Relaxed structures from a DFT study of Hf on Al's site at the 1/2⟨110⟩ edge dislocation in Al (Fm-3m)

They can include metastable forms and reference structures, such as a clean host or a free molecule. Learned potentials proposed many of the starting structures, and made any amorphous part.

The defect in the perfect supercell (Al287Hf), relaxed in PBEsol with the first 48 atoms held:
288
Lattice="22.7141 0 0 11.357 20.8642 0 0 0 9.8355" pbc="T T T"
Al 5.679 6.955 0
Al 8.518 6.955 0
Al 11.357 6.955 0
Al 14.196 6.955 0
Al 9.937 2.318 0.82
Al 18.455 9.273 0.82
Al 21.294 9.273 0.82
Al 24.134 9.273 0.82
Al 21.294 16.228 0.82
Al 8.518 4.637 1.639
Al 11.357 4.637 1.639
Al 19.875 11.591 1.639
Al 22.714 11.591 1.639
Al 9.937 0 2.459
Al 7.098 6.955 2.459
Al 9.937 6.955 2.459
Al 12.777 6.955 2.459
Al 21.294 13.91 2.459
Al 17.036 9.273 3.279
Al 19.875 9.273 3.279
Al 22.714 9.273 3.279
Al 25.553 9.273 3.279
Al 9.937 4.637 4.098
Al 21.294 11.591 4.098
Al 5.679 6.955 4.918
Al 8.518 6.955 4.918
Al 11.357 6.955 4.918
Al 14.196 6.955 4.918
Al 9.937 2.318 5.737
Al 18.455 9.273 5.737
Al 21.294 9.273 5.737
Al 24.134 9.273 5.737
Al 21.294 16.228 5.737
Al 8.518 4.637 6.557
Al 11.357 4.637 6.557
Al 19.875 11.591 6.557
Al 22.714 11.591 6.557
Al 9.937 0 7.377
Al 7.098 6.955 7.377
Al 9.937 6.955 7.377
Al 12.777 6.955 7.377
Al 21.294 13.91 7.377
Al 17.036 9.273 8.196
Al 19.875 9.273 8.196
Al 22.714 9.273 8.196
Al 25.553 9.273 8.196
Al 9.937 4.637 9.016
Al 21.294 11.591 9.016
Al 0.009 0.015 0.022
Al 8.517 0 0
Al 11.355 0.002 0.003
Al 14.19 0.001 0
Al 19.865 0.02 0.021
Al 17.036 6.956 0.001
Al 19.878 6.955 0.002
Al 22.713 6.953 0
Al 14.211 13.896 0.002
Al 22.713 13.909 -0.001
Al 25.546 13.907 0.002
Al 28.377 13.898 0.003
Al 1.423 2.323 0.831
Al 4.259 2.32 0.821
Al 7.097 2.316 0.821
Al 12.774 2.317 0.822
Al 15.615 2.318 0.822
Al 18.452 2.327 0.827
Al 21.296 2.317 0.842
Al 7.098 9.27 0.822
Al 9.936 9.275 0.817
Al 12.775 9.27 0.82
Al 15.616 9.271 0.82
Al 26.973 9.271 0.818
Al 9.936 16.205 0.821
Al 12.799 16.211 0.826
Al 15.63 16.215 0.825
Al 18.46 16.23 0.819
Al 24.13 16.23 0.821
Al 26.957 16.216 0.825
Al 29.791 16.207 0.826
Al 2.84 4.639 1.642
Al 5.68 4.637 1.64
Al 14.193 4.637 1.638
Al 17.034 4.64 1.641
Al 19.875 4.639 1.644
Al 22.714 4.636 1.644
Al 8.517 11.587 1.631
Al 11.357 11.587 1.634
Al 14.199 11.583 1.641
Al 17.04 11.586 1.641
Al 25.549 11.587 1.64
Al 28.388 11.583 1.639
Al 14.202 18.531 1.64
Al 17.037 18.542 1.636
Al 19.875 18.547 1.641
Al 22.712 18.546 1.641
Al 25.551 18.546 1.639
Al 28.388 18.535 1.639
Al 11.371 18.547 1.656
Al 31.223 18.544 1.665
Al 9.937 13.892 2.444
Al 1.414 0.004 2.471
Al 12.778 -0.001 2.459
Al 18.463 0.007 2.471
Al 21.299 0.017 2.502
Al 4.259 6.955 2.46
Al 15.616 6.954 2.46
Al 18.458 6.958 2.461
Al 21.294 6.957 2.458
Al 24.134 6.957 2.459
Al 12.787 13.892 2.456
Al 15.628 13.896 2.463
Al 18.463 13.909 2.461
Al 24.127 13.91 2.461
Al 26.96 13.9 2.464
Al 29.796 13.892 2.455
Al 15.609 20.859 2.453
Al 18.452 20.86 2.455
Al 26.979 20.861 2.452
Al 2.844 2.324 3.28
Al 5.68 2.319 3.276
Al 8.52 2.315 3.278
Al 11.353 2.317 3.276
Al 14.19 2.318 3.275
Al 17.031 2.325 3.275
Al 19.875 2.332 3.299
Al 22.715 2.335 3.305
Al 5.678 9.27 3.277
Al 8.517 9.271 3.279
Al 11.356 9.271 3.278
Al 14.197 9.269 3.279
Al 11.369 16.21 3.254
Al 14.21 16.216 3.285
Al 17.039 16.223 3.282
Al 19.877 16.231 3.277
Al 22.712 16.227 3.28
Al 25.551 16.225 3.282
Al 28.38 16.219 3.287
Al 31.22 16.209 3.26
Al 4.261 4.641 4.098
Al 7.1 4.634 4.098
Al 12.773 4.636 4.097
Al 15.613 4.642 4.096
Al 18.456 4.641 4.099
Al 21.295 4.645 4.105
Al 24.135 4.643 4.102
Al 7.095 11.585 4.094
Al 9.935 11.584 4.092
Al 12.774 11.586 4.097
Al 15.618 11.585 4.1
Al 18.458 11.592 4.099
Al 24.132 11.594 4.098
Al 26.97 11.587 4.099
Al 12.787 18.545 4.095
Al 15.617 18.542 4.098
Al 18.456 18.547 4.098
Al 21.294 18.546 4.098
Al 24.132 18.544 4.099
Al 26.971 18.55 4.1
Al 29.802 18.547 4.103
Al 32.651 18.547 4.1
Al 0.011 0.02 4.941
Al 2.853 0.009 4.911
Al 5.681 0.003 4.915
Al 8.519 0.001 4.916
Al 14.192 0.004 4.914
Al 17.022 0.011 4.913
Al 19.863 0.018 4.944
Al 17.034 6.959 4.917
Al 19.875 6.957 4.918
Al 22.715 6.957 4.917
Al 25.554 6.958 4.919
Al 8.516 13.894 4.893
Al 11.356 13.897 4.899
Al 14.2 13.902 4.922
Al 17.04 13.909 4.922
Al 19.878 13.911 4.921
Al 22.712 13.913 4.918
Al 25.551 13.91 4.921
Al 28.388 13.905 4.918
Al 22.712 20.861 4.919
Al 1.435 2.336 5.743
Al 4.272 2.328 5.733
Al 7.105 2.318 5.736
Al 12.768 2.319 5.735
Al 15.602 2.33 5.734
Al 18.443 2.335 5.74
Al 7.098 9.271 5.737
Al 9.937 9.271 5.738
Al 12.773 9.27 5.736
Al 15.615 9.273 5.736
Al 26.972 9.273 5.736
Al 9.933 16.211 5.698
Al 12.768 16.221 5.727
Al 15.609 16.23 5.745
Al 18.453 16.228 5.737
Al 24.137 16.232 5.742
Al 26.98 16.234 5.745
Al 29.817 16.224 5.729
Al 21.294 2.338 5.753
Al 11.37 18.546 6.535
Al 31.217 18.545 6.542
Al 2.844 4.645 6.558
Al 5.683 4.641 6.557
Al 14.191 4.641 6.555
Al 17.031 4.644 6.555
Al 19.874 4.641 6.563
Al 22.714 4.642 6.566
Al 8.517 11.593 6.552
Al 11.356 11.59 6.552
Al 14.196 11.588 6.555
Al 17.038 11.59 6.558
Al 25.552 11.591 6.557
Al 28.391 11.591 6.554
Al 17.038 18.545 6.558
Al 19.876 18.545 6.555
Al 22.714 18.545 6.556
Al 25.551 18.549 6.561
Al 14.202 18.557 6.558
Al 28.387 18.56 6.558
Al 1.442 0.021 7.375
Al 4.274 0.012 7.373
Al 15.601 0.011 7.372
Al 18.432 0.016 7.371
Al 21.292 0.026 7.376
Al 4.259 6.957 7.378
Al 15.616 6.957 7.376
Al 18.456 6.958 7.376
Al 21.295 6.953 7.379
Al 24.133 6.958 7.374
Al 9.935 13.909 7.356
Al 12.778 13.902 7.37
Al 15.615 13.909 7.375
Al 18.457 13.911 7.374
Al 24.134 13.912 7.376
Al 26.973 13.909 7.377
Al 29.809 13.906 7.368
Al 18.458 20.861 7.376
Al 24.128 20.861 7.378
Al 2.855 2.331 8.196
Al 5.686 2.321 8.195
Al 8.518 2.319 8.197
Al 11.355 2.317 8.197
Al 14.19 2.324 8.198
Al 17.02 2.331 8.195
Al 19.864 2.321 8.201
Al 22.723 2.322 8.202
Al 5.68 9.273 8.197
Al 8.518 9.275 8.196
Al 11.353 9.273 8.194
Al 14.195 9.272 8.195
Al 11.366 16.211 8.181
Al 14.201 16.222 8.2
Al 17.041 16.227 8.197
Al 19.876 16.226 8.194
Al 22.714 16.227 8.196
Al 25.55 16.23 8.201
Al 28.39 16.225 8.202
Al 31.226 16.213 8.18
Al 4.262 4.64 9.018
Al 7.1 4.638 9.018
Al 12.775 4.637 9.017
Al 15.612 4.641 9.016
Al 18.453 4.638 9.021
Al 21.293 4.626 9.024
Al 24.134 4.636 9.019
Al 7.096 11.593 9.013
Al 9.937 11.6 9.008
Al 12.777 11.59 9.011
Al 15.619 11.587 9.016
Al 18.456 11.591 9.015
Al 24.132 11.591 9.014
Al 26.969 11.589 9.014
Al 12.799 18.543 9.021
Al 15.627 18.545 9.017
Al 18.46 18.545 9.015
Al 21.294 18.546 9.016
Al 24.128 18.547 9.018
Al 26.962 18.547 9.017
Al 29.789 18.547 9.014
Hf 32.651 18.547 9.018
Al 2.843 0.004 9.833
Al 5.682 -0.002 9.832
Al 17.031 0.006 9.833
Al 25.552 6.956 9.834
Al 8.508 13.906 9.832
Al 11.367 13.905 9.832
Al 17.041 13.904 9.834
Al 19.877 13.911 9.834
